Relaxed structures from a DFT study of these cases:
- MoCl5 adsorbed on a full inhibitor layer of methanethiol (bound by MeSH → CH3S* + ½ H2; 7.8 per nm²) on bare Mo(110)
- the reaction MoCl5 → MoCl4* + Cl* at a full inhibitor layer of methanethiol (bound by MeSH → CH3S* + ½ H2; 7.8 per nm²) on bare Mo(110)
- the reaction [CH3S]* + MoCl5 → Cl* + [CH3S]MoCl4 at a full inhibitor layer of methanethiol (bound by MeSH → CH3S* + ½ H2; 7.8 per nm²) on bare Mo(110)
- MoCl5 adsorbed on a full inhibitor layer of methanethiol (bound by MeSH → CH3S* + ½ H2; 7.8 per nm²), less one molecule per cell, on bare Mo(110)
- the reaction MoCl5 → MoCl4* + Cl* at a full inhibitor layer of methanethiol (bound by MeSH → CH3S* + ½ H2; 7.8 per nm²), less one molecule per cell, on bare Mo(110)

They can include metastable forms and reference structures, such as a clean host or a free molecule. Learned potentials proposed many of the starting structures, and made any amorphous part.

A slab (C12H36Mo88S12), relaxed in r2SCAN+rVV10 with the first 44 atoms held:
148
Lattice="12.9631 0 0 -6.1003 11.8623 0 0 0 25" pbc="T T F"
Mo 6.482 0 6
Mo 9.15 0.539 6
Mo 11.819 1.078 6
Mo 1.525 1.618 6
Mo 4.194 2.157 6
Mo 6.863 2.696 6
Mo 9.532 3.235 6
Mo -0.762 3.774 6
Mo 1.906 4.314 6
Mo 4.575 4.853 6
Mo 7.244 5.392 6
Mo -3.05 5.931 6
Mo -0.381 6.47 6
Mo 2.288 7.01 6
Mo 4.957 7.549 6
Mo 7.625 8.088 6
Mo -2.669 8.627 6
Mo 0 9.166 6
Mo 2.669 9.706 6
Mo 5.338 10.245 6
Mo -4.957 10.784 6
Mo -2.288 11.323 6
Mo 0 0 8.223
Mo 2.669 0.539 8.223
Mo 5.338 1.078 8.223
Mo 8.007 1.618 8.223
Mo 10.676 2.157 8.223
Mo 0.381 2.696 8.223
Mo 3.05 3.235 8.223
Mo 5.719 3.774 8.223
Mo 8.388 4.314 8.223
Mo -1.906 4.853 8.223
Mo 0.763 5.392 8.223
Mo 3.431 5.931 8.223
Mo 6.1 6.47 8.223
Mo 8.769 7.01 8.223
Mo -1.525 7.549 8.223
Mo 1.144 8.088 8.223
Mo 3.813 8.627 8.223
Mo 6.482 9.166 8.223
Mo -3.813 9.706 8.223
Mo -1.144 10.245 8.223
Mo 1.525 10.784 8.223
Mo 4.194 11.323 8.223
Mo 11.832 1.056 10.426
Mo 1.526 1.612 10.439
Mo 4.181 2.148 10.435
Mo 6.864 2.655 10.449
Mo 9.52 3.243 10.39
Mo 4.605 4.839 10.416
Mo 7.244 5.437 10.431
Mo 2.294 6.988 10.432
Mo 7.618 8.086 10.436
Mo -0.021 9.181 10.386
Mo 5.306 10.246 10.442
Mo -4.924 10.773 10.423
Mo 6.517 0 10.466
Mo 9.158 0.545 10.528
Mo -0.753 3.761 10.486
Mo 1.894 4.332 10.475
Mo -3.005 5.935 10.457
Mo -0.369 6.481 10.516
Mo 4.944 7.52 10.47
Mo -2.674 8.591 10.451
Mo 2.677 9.698 10.493
Mo -2.303 11.365 10.456
Mo 0.003 0.01 12.523
Mo 3.036 3.173 12.534
Mo 5.746 3.796 12.549
Mo 8.344 4.31 12.479
Mo 6.473 9.165 12.533
Mo -1.211 10.234 12.49
Mo -1.963 4.866 12.643
Mo 1.134 8.133 12.637
Mo -3.843 9.754 12.63
Mo 8.022 1.68 12.719
Mo 10.682 2.176 12.666
Mo 0.361 2.716 12.668
Mo 3.536 5.879 12.722
Mo 6.133 6.461 12.733
Mo -1.502 7.622 12.718
Mo 3.801 8.66 12.651
Mo 1.445 10.785 12.669
Mo 2.638 0.477 12.787
Mo 5.344 1.116 12.766
Mo 0.776 5.294 12.767
Mo 8.805 7.054 12.75
Mo 4.207 11.251 12.79
S 11.653 0.747 14.326
S 9.288 3.208 14.342
S 1.989 6.674 14.297
S 3.797 1.918 14.405
S 7.253 7.858 14.389
S -0.188 9.18 14.367
S 6.973 0.462 14.481
S 5.073 5.124 14.461
S -2.536 6.382 14.478
S -4.218 10.951 14.749
S 0.093 3.943 14.784
S 3.559 9.877 14.779
H -1.927 11.104 15.509
H 2.387 3.985 15.624
H 5.865 9.982 15.626
C 1.429 3.645 16.016
C 4.898 9.682 16.028
C -2.862 10.817 15.985
C 11.786 0.964 16.136
C 9.626 3.533 16.126
C 2.132 6.819 16.103
C 0.248 9.441 16.148
C 7.495 0.889 16.191
C 4.358 2.018 16.157
H 1.474 2.569 16.187
H 5.132 2.783 16.173
H 10.634 3.945 16.186
C 5.327 5.525 16.246
C -2.029 6.776 16.202
C 7.725 7.748 16.165
H 1.299 9.729 16.17
H 8.546 0.605 16.26
H -0.938 2.011 16.316
H 7.366 1.957 16.349
H -1.011 6.399 16.305
H 2.531 7.809 16.32
H 8.521 8.474 16.313
H 4.928 8.628 16.302
H -2.787 9.784 16.326
H 5.13 6.581 16.417
H 8.08 6.739 16.358
H -2.063 7.851 16.352
H 12.591 0.313 16.476
H 4.767 1.06 16.458
H 8.883 4.254 16.467
H 6.36 5.284 16.494
H 2.802 6.042 16.454
H 1.146 6.686 16.541
H -0.387 10.235 16.534
H 10.84 0.689 16.599
H 9.552 2.611 16.695
H 0.076 8.525 16.706
H 3.522 2.3 16.794
H 4.652 4.909 16.841
H 6.875 7.996 16.796
H -3.086 11.462 16.836
H 6.907 0.317 16.908
H 1.183 4.158 16.948
H -2.687 6.267 16.906
H 4.647 10.271 16.912

A slab (C12Cl5H36Mo89S12, net moment 3 μB), relaxed in r2SCAN+rVV10 with the first 44 atoms held:
154
Lattice="12.9631 0 0 -6.1003 11.8623 0 0 0 27.5" pbc="T T F"
Mo 6.482 0 6
Mo 9.15 0.539 6
Mo 11.819 1.078 6
Mo 1.525 1.618 6
Mo 4.194 2.157 6
Mo 6.863 2.696 6
Mo 9.532 3.235 6
Mo -0.762 3.774 6
Mo 1.906 4.314 6
Mo 4.575 4.853 6
Mo 7.244 5.392 6
Mo -3.05 5.931 6
Mo -0.381 6.47 6
Mo 2.288 7.01 6
Mo 4.957 7.549 6
Mo 7.625 8.088 6
Mo -2.669 8.627 6
Mo 0 9.166 6
Mo 2.669 9.706 6
Mo 5.338 10.245 6
Mo -4.957 10.784 6
Mo -2.288 11.323 6
Mo 0 0 8.223
Mo 2.669 0.539 8.223
Mo 5.338 1.078 8.223
Mo 8.007 1.618 8.223
Mo 10.676 2.157 8.223
Mo 0.381 2.696 8.223
Mo 3.05 3.235 8.223
Mo 5.719 3.774 8.223
Mo 8.388 4.314 8.223
Mo -1.906 4.853 8.223
Mo 0.763 5.392 8.223
Mo 3.431 5.931 8.223
Mo 6.1 6.47 8.223
Mo 8.769 7.01 8.223
Mo -1.525 7.549 8.223
Mo 1.144 8.088 8.223
Mo 3.813 8.627 8.223
Mo 6.482 9.166 8.223
Mo -3.813 9.706 8.223
Mo -1.144 10.245 8.223
Mo 1.525 10.784 8.223
Mo 4.194 11.323 8.223
Mo 11.864 1.037 10.37
Mo 1.554 1.596 10.403
Mo 4.186 2.167 10.423
Mo 9.523 3.25 10.441
Mo -0.76 3.742 10.446
Mo 1.876 4.351 10.437
Mo 2.268 6.984 10.425
Mo 4.933 7.514 10.45
Mo 7.616 8.079 10.411
Mo -0.001 9.193 10.418
Mo 5.319 10.25 10.409
Mo -4.895 10.768 10.42
Mo -2.3 11.355 10.449
Mo 6.521 0.005 10.453
Mo 9.145 0.519 10.53
Mo 6.859 2.7 10.534
Mo 4.592 4.87 10.473
Mo 7.218 5.427 10.479
Mo -3.03 5.902 10.492
Mo -0.402 6.472 10.502
Mo -2.686 8.583 10.476
Mo 2.662 9.694 10.473
Mo 0.047 0.031 12.488
Mo 3.005 3.247 12.483
Mo 6.463 9.195 12.472
Mo -1.217 10.246 12.481
Mo 10.887 1.977 12.591
Mo 0.425 2.692 12.595
Mo 1.135 8.012 12.646
Mo 3.806 8.639 12.555
Mo 5.447 0.997 12.717
Mo 8.16 1.708 12.658
Mo 5.654 3.699 12.689
Mo 8.111 4.476 12.725
Mo -1.999 4.799 12.665
Mo 0.687 5.25 12.735
Mo -1.483 7.66 12.704
Mo -3.886 9.757 12.681
Mo 4.238 11.228 12.71
Mo 2.735 0.552 12.752
Mo 3.424 5.989 12.773
Mo 6.054 6.563 12.775
Mo 8.795 7.012 12.753
Mo 1.444 10.697 12.984
S 9.64 3.214 14.084
S 4.063 2.185 14.3
S 7.392 8.072 14.338
S -0.103 9.262 14.342
S 11.72 0.566 14.379
S -2.521 6.402 14.407
S 1.746 6.526 14.391
S 7.057 0.624 14.46
S 3.221 9.951 14.501
S 0.059 3.789 14.733
S -4.058 11.122 14.744
S 4.77 5.985 14.798
Cl 6.911 4.003 14.896
H 5.078 8.26 15.54
H 2.314 3.967 15.581
H -1.785 11.364 15.559
H 1.641 2.347 15.808
C 9.759 3.079 15.887
C 1.432 3.413 15.883
C 4.644 7.369 15.978
C -2.698 10.93 15.962
C 4.325 2.449 16.087
H 10.798 3.278 16.146
C 7.71 8.077 16.14
H -2.547 9.866 16.142
C 12.112 0.719 16.162
H 9.478 2.062 16.151
C -2.388 6.408 16.225
C 1.561 6.409 16.198
H 3.613 7.564 16.246
C 0.099 9.252 16.174
C 3.701 10.423 16.206
C 7.034 0.675 16.287
H -0.255 1.62 16.268
H 5.372 2.3 16.3
H 4.064 3.481 16.307
H -4.242 8.445 16.282
H 4.762 10.214 16.325
H 3.52 11.485 16.337
H 9.079 3.785 16.359
H 0.576 5.992 16.394
H 1.165 9.305 16.376
H 6.605 11.708 16.43
H -1.527 5.792 16.481
H 7.603 7.062 16.525
H 6.042 0.415 16.648
H 7.289 1.68 16.617
H 2.338 5.761 16.598
H -2.256 7.43 16.577
H 1.656 7.392 16.641
H -0.33 8.343 16.585
H 7.003 8.752 16.616
H -0.402 10.124 16.58
H 3.703 1.769 16.662
H 9.67 5.982 16.654
H 1.652 11.816 16.661
H 11.215 0.796 16.768
H 1.155 3.675 16.905
H 5.19 7.063 16.873
H 3.132 9.842 16.932
H -2.985 11.417 16.895
Cl 7.982 5.118 18.257
Cl 3.382 4.74 18.622
Mo 5.736 4.679 18.96
Cl 5.993 2.399 19.159
Cl 5.783 6.076 20.75

A slab (C11ClH33Mo88S11), relaxed in r2SCAN+rVV10 with the first 44 atoms held:
144
Lattice="12.9631 0 0 -6.1003 11.8623 0 0 0 27.5" pbc="T T F"
Mo 6.482 0 6
Mo 9.15 0.539 6
Mo 11.819 1.078 6
Mo 1.525 1.618 6
Mo 4.194 2.157 6
Mo 6.863 2.696 6
Mo 9.532 3.235 6
Mo -0.762 3.774 6
Mo 1.906 4.314 6
Mo 4.575 4.853 6
Mo 7.244 5.392 6
Mo -3.05 5.931 6
Mo -0.381 6.47 6
Mo 2.288 7.01 6
Mo 4.957 7.549 6
Mo 7.625 8.088 6
Mo -2.669 8.627 6
Mo 0 9.166 6
Mo 2.669 9.706 6
Mo 5.338 10.245 6
Mo -4.957 10.784 6
Mo -2.288 11.323 6
Mo 0 0 8.223
Mo 2.669 0.539 8.223
Mo 5.338 1.078 8.223
Mo 8.007 1.618 8.223
Mo 10.676 2.157 8.223
Mo 0.381 2.696 8.223
Mo 3.05 3.235 8.223
Mo 5.719 3.774 8.223
Mo 8.388 4.314 8.223
Mo -1.906 4.853 8.223
Mo 0.763 5.392 8.223
Mo 3.431 5.931 8.223
Mo 6.1 6.47 8.223
Mo 8.769 7.01 8.223
Mo -1.525 7.549 8.223
Mo 1.144 8.088 8.223
Mo 3.813 8.627 8.223
Mo 6.482 9.166 8.223
Mo -3.813 9.706 8.223
Mo -1.144 10.245 8.223
Mo 1.525 10.784 8.223
Mo 4.194 11.323 8.223
Mo 11.854 1.043 10.393
Mo 1.541 1.602 10.421
Mo 4.182 2.15 10.428
Mo 9.518 3.255 10.436
Mo 1.859 4.321 10.434
Mo 4.589 4.829 10.406
Mo 7.218 5.437 10.443
Mo 2.295 6.988 10.406
Mo 4.946 7.544 10.424
Mo 7.618 8.096 10.434
Mo -0.008 9.172 10.398
Mo -4.916 10.768 10.417
Mo -2.292 11.357 10.449
Mo 6.532 0.002 10.456
Mo 9.156 0.544 10.513
Mo 6.858 2.703 10.522
Mo -0.76 3.762 10.487
Mo -3.03 5.921 10.512
Mo -0.389 6.47 10.531
Mo -2.672 8.581 10.462
Mo 2.675 9.688 10.498
Mo 5.312 10.243 10.454
Mo 0.039 0.027 12.511
Mo 3.008 3.242 12.498
Mo 3.443 5.941 12.516
Mo 6.502 9.161 12.539
Mo -1.198 10.247 12.485
Mo 10.841 1.998 12.604
Mo 0.405 2.731 12.649
Mo 6.015 6.462 12.602
Mo -3.827 9.78 12.626
Mo 5.41 1.055 12.732
Mo 8.119 1.716 12.674
Mo 5.607 3.724 12.694
Mo 8.084 4.5 12.659
Mo -2.018 4.818 12.68
Mo -1.479 7.636 12.738
Mo 1.191 8.032 12.669
Mo 3.792 8.641 12.669
Mo 1.453 10.775 12.681
Mo 2.698 0.525 12.773
Mo 0.766 5.32 12.789
Mo 8.758 7.104 12.791
Mo 4.22 11.192 12.804
S 9.533 3.249 14.088
S 3.971 2.086 14.345
S -0.127 9.159 14.32
S 7.089 0.515 14.423
S 11.694 0.633 14.371
S 2.185 6.629 14.358
S 7.082 7.727 14.39
S -2.56 6.422 14.452
S -4.129 10.989 14.744
S 0.089 3.94 14.769
S 3.551 9.856 14.804
Cl 6.59 4.442 14.892
H -1.825 11.116 15.523
H 2.371 3.98 15.641
H 5.855 9.909 15.672
C 9.67 3.347 15.9
C 1.41 3.625 16.009
C -2.76 10.765 15.957
H 10.663 3.738 16.116
C 0.265 9.192 16.117
C 4.881 9.605 16.053
C 7.429 0.738 16.213
C 11.862 0.839 16.183
C 4.29 2.093 16.156
H 1.451 2.546 16.155
C -2.131 6.629 16.224
C 2.415 6.731 16.175
C 7.39 7.425 16.182
H 1.287 9.562 16.202
H -2.681 9.701 16.179
H 9.546 2.352 16.315
H 8.879 4.009 16.251
H -1.117 6.244 16.338
H 8.011 6.537 16.254
H 4.898 8.543 16.289
H 8.453 0.397 16.371
H 4.954 1.267 16.383
H -0.856 1.885 16.363
H 4.76 3.045 16.396
H 3.233 6.058 16.428
H 2.673 7.761 16.413
H 12.674 0.187 16.503
H 7.309 1.792 16.464
H -2.184 7.684 16.482
H 0.179 8.186 16.514
H 7.898 8.304 16.581
H -0.443 9.855 16.611
H 10.927 0.566 16.67
H 3.346 1.975 16.679
H 1.498 6.427 16.678
H 6.444 7.258 16.691
H 6.746 0.12 16.795
H -2.82 6.053 16.84
H -2.995 11.314 16.871
H 1.152 4.113 16.951
H 4.624 10.167 16.952

A molecule (CCl4H3MoS, net moment 1 μB), relaxed in r2SCAN+rVV10:
10
CCl4H3MoS
C -1.369 0.291 -1.314
S -0.935 -0.773 0.086
H -1.443 1.327 -0.994
H -0.628 0.2 -2.104
H -2.338 -0.068 -1.66
Mo 1.032 -0.265 1.037
Cl 1.407 1.476 -0.447
Cl 0.581 -2.02 2.476
Cl 2.796 -1.375 0.186
Cl 0.896 1.207 2.735

A slab (C11Cl5H33Mo89S11, net moment 2.2 μB), relaxed in r2SCAN+rVV10 with the first 44 atoms held:
149
Lattice="12.9631 0 0 -6.1003 11.8623 0 0 0 27.5" pbc="T T F"
Mo 6.482 0 6
Mo 9.15 0.539 6
Mo 11.819 1.078 6
Mo 1.525 1.618 6
Mo 4.194 2.157 6
Mo 6.863 2.696 6
Mo 9.532 3.235 6
Mo -0.762 3.774 6
Mo 1.906 4.314 6
Mo 4.575 4.853 6
Mo 7.244 5.392 6
Mo -3.05 5.931 6
Mo -0.381 6.47 6
Mo 2.288 7.01 6
Mo 4.957 7.549 6
Mo 7.625 8.088 6
Mo -2.669 8.627 6
Mo 0 9.166 6
Mo 2.669 9.706 6
Mo 5.338 10.245 6
Mo -4.957 10.784 6
Mo -2.288 11.323 6
Mo 0 0 8.223
Mo 2.669 0.539 8.223
Mo 5.338 1.078 8.223
Mo 8.007 1.618 8.223
Mo 10.676 2.157 8.223
Mo 0.381 2.696 8.223
Mo 3.05 3.235 8.223
Mo 5.719 3.774 8.223
Mo 8.388 4.314 8.223
Mo -1.906 4.853 8.223
Mo 0.763 5.392 8.223
Mo 3.431 5.931 8.223
Mo 6.1 6.47 8.223
Mo 8.769 7.01 8.223
Mo -1.525 7.549 8.223
Mo 1.144 8.088 8.223
Mo 3.813 8.627 8.223
Mo 6.482 9.166 8.223
Mo -3.813 9.706 8.223
Mo -1.144 10.245 8.223
Mo 1.525 10.784 8.223
Mo 4.194 11.323 8.223
Mo 11.836 1.06 10.432
Mo 4.176 2.161 10.44
Mo 9.513 3.232 10.417
Mo 1.881 4.334 10.419
Mo 4.615 4.843 10.425
Mo -3.017 5.928 10.446
Mo 2.322 6.999 10.437
Mo 4.966 7.538 10.442
Mo 7.613 8.082 10.446
Mo -0.017 9.173 10.412
Mo 5.302 10.253 10.426
Mo -4.923 10.763 10.432
Mo 6.503 0.005 10.458
Mo 9.154 0.56 10.498
Mo 1.524 1.622 10.464
Mo 6.856 2.66 10.463
Mo -0.765 3.743 10.468
Mo 7.24 5.423 10.462
Mo -0.365 6.483 10.499
Mo -2.676 8.585 10.466
Mo 2.668 9.692 10.476
Mo -2.301 11.357 10.465
Mo 3.017 3.246 12.546
Mo 8.354 4.293 12.522
Mo 3.444 5.964 12.547
Mo 6.457 9.17 12.543
Mo -1.19 10.215 12.517
Mo 6.821 11.842 12.538
Mo 5.699 3.827 12.627
Mo -1.883 4.859 12.624
Mo 0.735 5.328 12.645
Mo -3.843 9.74 12.65
Mo 1.492 10.818 12.611
Mo 10.674 2.153 12.712
Mo 0.426 2.743 12.651
Mo -1.507 7.574 12.739
Mo 1.159 8.116 12.691
Mo 3.792 8.699 12.666
Mo 4.214 11.276 12.671
Mo 2.664 0.472 12.772
Mo 5.349 1.121 12.778
Mo 8.024 1.644 12.754
Mo 6.09 6.436 12.773
Mo 8.826 6.986 12.77
S 12.247 1.366 14.343
S 2.027 6.555 14.343
S 3.75 1.965 14.363
S 9.229 3.059 14.388
S 7.29 7.878 14.363
S -0.29 9.006 14.382
S 6.92 0.389 14.471
S -2.534 6.266 14.471
S 5.351 5.049 14.712
S 3.614 10.017 14.749
S -4.132 10.974 14.747
H 7.611 5.152 15.623
H 5.905 10.073 15.598
H -1.859 11.152 15.605
C 6.646 4.816 15.997
C 4.948 9.712 15.972
C -2.813 10.823 16.016
C 12.068 0.987 16.109
C 2.512 6.729 16.089
H 4.987 8.638 16.134
H 11.135 0.44 16.219
C 3.8 2.175 16.163
C 9.644 3.096 16.174
H 6.686 3.75 16.214
Cl 0.651 3.998 16.216
C -2.182 6.559 16.237
H 2.923 7.731 16.2
C 7.574 7.923 16.17
C 0.178 9.04 16.154
H 1.182 9.463 16.194
C 7.168 0.672 16.26
H 4.036 3.223 16.346
H 10.617 3.578 16.263
H 3.27 5.97 16.272
H -2.745 9.772 16.3
H -0.04 0.373 16.381
H -1.159 6.232 16.415
H 8.377 7.235 16.406
H 7.845 8.947 16.423
H 8.154 0.277 16.506
H 7.108 1.736 16.478
H -2.296 7.616 16.47
H 4.555 1.52 16.591
H 2.814 1.939 16.563
H 9.687 2.083 16.562
H 0.165 8.034 16.565
H -0.887 1.901 16.69
H 8.884 3.67 16.698
H 1.654 6.577 16.739
H 6.662 7.632 16.683
H -0.534 9.666 16.688
H 6.405 0.124 16.811
H -2.853 5.955 16.847
H 6.36 5.354 16.902
H 4.691 10.209 16.908
H -3.1 11.419 16.884
Cl 1.36 1.6 18.547
Mo 0.743 3.926 18.502
Cl 0.12 6.251 18.684
Cl 2.826 4.461 19.294
Cl -1.303 3.361 19.378

A slab (C11Cl5H33Mo89S11, net moment 2.5 μB), relaxed in r2SCAN+rVV10 with the first 44 atoms held:
149
Lattice="12.9631 0 0 -6.1003 11.8623 0 0 0 27.5" pbc="T T F"
Mo 6.482 0 6
Mo 9.15 0.539 6
Mo 11.819 1.078 6
Mo 1.525 1.618 6
Mo 4.194 2.157 6
Mo 6.863 2.696 6
Mo 9.532 3.235 6
Mo -0.762 3.774 6
Mo 1.906 4.314 6
Mo 4.575 4.853 6
Mo 7.244 5.392 6
Mo -3.05 5.931 6
Mo -0.381 6.47 6
Mo 2.288 7.01 6
Mo 4.957 7.549 6
Mo 7.625 8.088 6
Mo -2.669 8.627 6
Mo 0 9.166 6
Mo 2.669 9.706 6
Mo 5.338 10.245 6
Mo -4.957 10.784 6
Mo -2.288 11.323 6
Mo 0 0 8.223
Mo 2.669 0.539 8.223
Mo 5.338 1.078 8.223
Mo 8.007 1.618 8.223
Mo 10.676 2.157 8.223
Mo 0.381 2.696 8.223
Mo 3.05 3.235 8.223
Mo 5.719 3.774 8.223
Mo 8.388 4.314 8.223
Mo -1.906 4.853 8.223
Mo 0.763 5.392 8.223
Mo 3.431 5.931 8.223
Mo 6.1 6.47 8.223
Mo 8.769 7.01 8.223
Mo -1.525 7.549 8.223
Mo 1.144 8.088 8.223
Mo 3.813 8.627 8.223
Mo 6.482 9.166 8.223
Mo -3.813 9.706 8.223
Mo -1.144 10.245 8.223
Mo 1.525 10.784 8.223
Mo 4.194 11.323 8.223
Mo 11.832 1.048 10.421
Mo 4.18 2.159 10.44
Mo 9.52 3.242 10.403
Mo 1.872 4.328 10.42
Mo 4.607 4.844 10.43
Mo 7.229 5.429 10.445
Mo 2.316 6.992 10.428
Mo 4.966 7.537 10.428
Mo 7.618 8.084 10.44
Mo -0.008 9.177 10.404
Mo 5.305 10.254 10.434
Mo -4.917 10.768 10.426
Mo 6.523 0.005 10.485
Mo 9.153 0.546 10.536
Mo 1.523 1.625 10.451
Mo 6.856 2.655 10.462
Mo -0.768 3.738 10.468
Mo -3.006 5.93 10.469
Mo -0.379 6.473 10.515
Mo -2.674 8.584 10.461
Mo 2.672 9.695 10.482
Mo -2.299 11.361 10.457
Mo 0.014 0.002 12.521
Mo 3.001 3.237 12.525
Mo 8.308 4.339 12.48
Mo 6.47 9.15 12.523
Mo -1.211 10.245 12.494
Mo 0.409 2.711 12.642
Mo 5.684 3.834 12.639
Mo 0.694 5.275 12.635
Mo 3.433 5.978 12.554
Mo 3.812 8.678 12.631
Mo 8.073 1.732 12.741
Mo 10.749 2.132 12.671
Mo -1.959 4.804 12.734
Mo -1.461 7.643 12.713
Mo 1.216 8.06 12.68
Mo -3.838 9.749 12.652
Mo 1.442 10.776 12.71
Mo 2.661 0.489 12.779
Mo 5.369 1.132 12.773
Mo 6.08 6.442 12.772
Mo 8.82 7.022 12.772
Mo 4.228 11.246 12.777
S 9.416 3.26 14.31
S 1.946 6.429 14.337
S -0.126 9.137 14.342
S 6.995 0.516 14.449
S 11.693 0.71 14.36
S 3.774 1.987 14.354
S -2.485 6.405 14.446
S 7.282 7.892 14.376
S 5.341 5.066 14.718
S 3.501 9.849 14.748
S -4.128 10.99 14.747
H 7.606 5.195 15.604
H -1.844 11.161 15.575
H 5.755 9.858 15.682
Cl 0.476 3.672 15.938
C 6.655 4.821 15.981
C 4.792 9.463 15.996
C -2.789 10.812 15.991
C 9.732 3.22 16.112
C 2.346 6.512 16.105
H 4.839 8.377 16.058
C 0.224 9.057 16.142
C 11.718 0.653 16.175
C 3.845 2.164 16.152
H 6.728 3.749 16.161
C -2.162 6.547 16.231
C 7.582 7.946 16.183
H -2.71 9.753 16.238
C 7.207 0.641 16.259
H 10.753 3.561 16.272
H 3.075 5.726 16.293
H 2.774 7.495 16.292
H 1.239 9.429 16.274
H 4.039 3.215 16.357
H -1.164 6.151 16.409
H 8.389 7.261 16.416
H 7.856 8.972 16.426
H 12.544 0.006 16.462
H 8.174 0.196 16.494
H 10.762 0.27 16.525
H 9.616 2.202 16.468
H -2.228 7.59 16.536
H 0.147 8.027 16.481
H 4.634 1.532 16.552
H 7.176 1.686 16.559
H 11.911 1.65 16.553
H 2.877 1.877 16.564
H 9.02 3.874 16.607
H 1.456 6.342 16.707
H 6.675 7.659 16.707
H -0.498 9.68 16.665
H 6.413 0.081 16.75
H -2.876 5.941 16.786
H 6.366 5.322 16.904
H -3.073 11.381 16.878
H 4.502 9.875 16.962
Cl 1.301 1.235 18.316
Mo 0.655 3.56 18.266
Cl 0.015 5.862 18.635
Cl 2.877 4.162 18.736
Cl -1.504 2.928 18.951

A slab (C11H33Mo88S11), relaxed in r2SCAN+rVV10 with the first 44 atoms held:
143
Lattice="12.9631 0 0 -6.1003 11.8623 0 0 0 25" pbc="T T F"
Mo 6.482 0 6
Mo 9.15 0.539 6
Mo 11.819 1.078 6
Mo 1.525 1.618 6
Mo 4.194 2.157 6
Mo 6.863 2.696 6
Mo 9.532 3.235 6
Mo -0.762 3.774 6
Mo 1.906 4.314 6
Mo 4.575 4.853 6
Mo 7.244 5.392 6
Mo -3.05 5.931 6
Mo -0.381 6.47 6
Mo 2.288 7.01 6
Mo 4.957 7.549 6
Mo 7.625 8.088 6
Mo -2.669 8.627 6
Mo 0 9.166 6
Mo 2.669 9.706 6
Mo 5.338 10.245 6
Mo -4.957 10.784 6
Mo -2.288 11.323 6
Mo 0 0 8.223
Mo 2.669 0.539 8.223
Mo 5.338 1.078 8.223
Mo 8.007 1.618 8.223
Mo 10.676 2.157 8.223
Mo 0.381 2.696 8.223
Mo 3.05 3.235 8.223
Mo 5.719 3.774 8.223
Mo 8.388 4.314 8.223
Mo -1.906 4.853 8.223
Mo 0.763 5.392 8.223
Mo 3.431 5.931 8.223
Mo 6.1 6.47 8.223
Mo 8.769 7.01 8.223
Mo -1.525 7.549 8.223
Mo 1.144 8.088 8.223
Mo 3.813 8.627 8.223
Mo 6.482 9.166 8.223
Mo -3.813 9.706 8.223
Mo -1.144 10.245 8.223
Mo 1.525 10.784 8.223
Mo 4.194 11.323 8.223
Mo 11.829 1.051 10.418
Mo 4.183 2.159 10.442
Mo 9.52 3.23 10.425
Mo 1.892 4.331 10.412
Mo 4.614 4.846 10.436
Mo 2.327 6.996 10.428
Mo 4.97 7.537 10.439
Mo 7.62 8.084 10.444
Mo -0.003 9.169 10.416
Mo 5.302 10.254 10.416
Mo 6.512 0 10.481
Mo 9.14 0.552 10.508
Mo 1.522 1.616 10.457
Mo 6.855 2.662 10.466
Mo -0.765 3.736 10.456
Mo 7.243 5.424 10.464
Mo -3.007 5.929 10.456
Mo -0.366 6.48 10.498
Mo -2.678 8.583 10.47
Mo 2.663 9.685 10.48
Mo -4.932 10.774 10.453
Mo -2.305 11.359 10.461
Mo 3.01 3.231 12.537
Mo 8.347 4.317 12.512
Mo 6.465 9.185 12.533
Mo -1.235 10.244 12.49
Mo 0.41 2.689 12.599
Mo 5.704 3.834 12.642
Mo 0.706 5.262 12.619
Mo 3.44 5.978 12.56
Mo 4.198 11.284 12.646
Mo 6.813 11.846 12.556
Mo 10.709 2.145 12.695
Mo -1.886 4.854 12.651
Mo -1.46 7.625 12.721
Mo 1.275 8.011 12.69
Mo 3.843 8.688 12.656
Mo -3.851 9.744 12.67
Mo 1.435 10.743 12.703
Mo 2.676 0.473 12.79
Mo 5.351 1.144 12.779
Mo 8.049 1.659 12.752
Mo 6.093 6.439 12.777
Mo 8.844 6.999 12.781
S -0.084 9.13 14.297
S -0.703 1.372 14.44
S 3.758 1.984 14.378
S 9.266 3.08 14.362
S 1.945 6.348 14.365
S 7.277 7.896 14.35
S 6.949 0.451 14.467
S -2.478 6.335 14.466
S 3.666 10.051 14.739
S 5.414 5.049 14.755
S -4.076 10.961 14.793
H 5.999 10.237 15.468
H -1.755 11.126 15.529
H 7.725 5.134 15.575
H 0.347 3.173 15.726
C 0.128 2.122 15.918
H 1.043 1.546 16.045
C 6.774 4.782 15.976
C 5.028 10.257 15.961
C -2.675 10.736 15.964
C 9.762 2.953 16.134
C 0.353 9.064 16.085
H -2.56 9.668 16.148
C 3.953 2.129 16.194
H 6.837 3.709 16.152
C 2.28 6.255 16.163
C 7.387 7.939 16.175
H 1.396 9.374 16.16
C 7.267 0.654 16.259
H 10.005 1.913 16.346
H 10.644 3.582 16.251
H 2.905 5.375 16.311
C -2.226 6.606 16.27
H 8.265 0.258 16.444
H 4.376 3.118 16.369
H 0.224 8.041 16.428
H 4.897 11.226 16.446
H 7.206 1.707 16.526
H -1.211 6.285 16.499
H 2.823 7.155 16.45
H 8.113 7.201 16.501
H -2.362 7.659 16.514
H 7.697 8.947 16.45
H 4.618 1.349 16.554
H 6.401 7.712 16.574
H -0.306 9.734 16.634
H 2.973 2.045 16.66
H 1.344 6.168 16.714
H 4.948 9.464 16.706
H 6.53 0.077 16.817
H -0.52 2.003 16.787
H 8.949 3.31 16.765
H -2.94 5.992 16.819
H 6.528 5.293 16.908
H -2.909 11.246 16.902
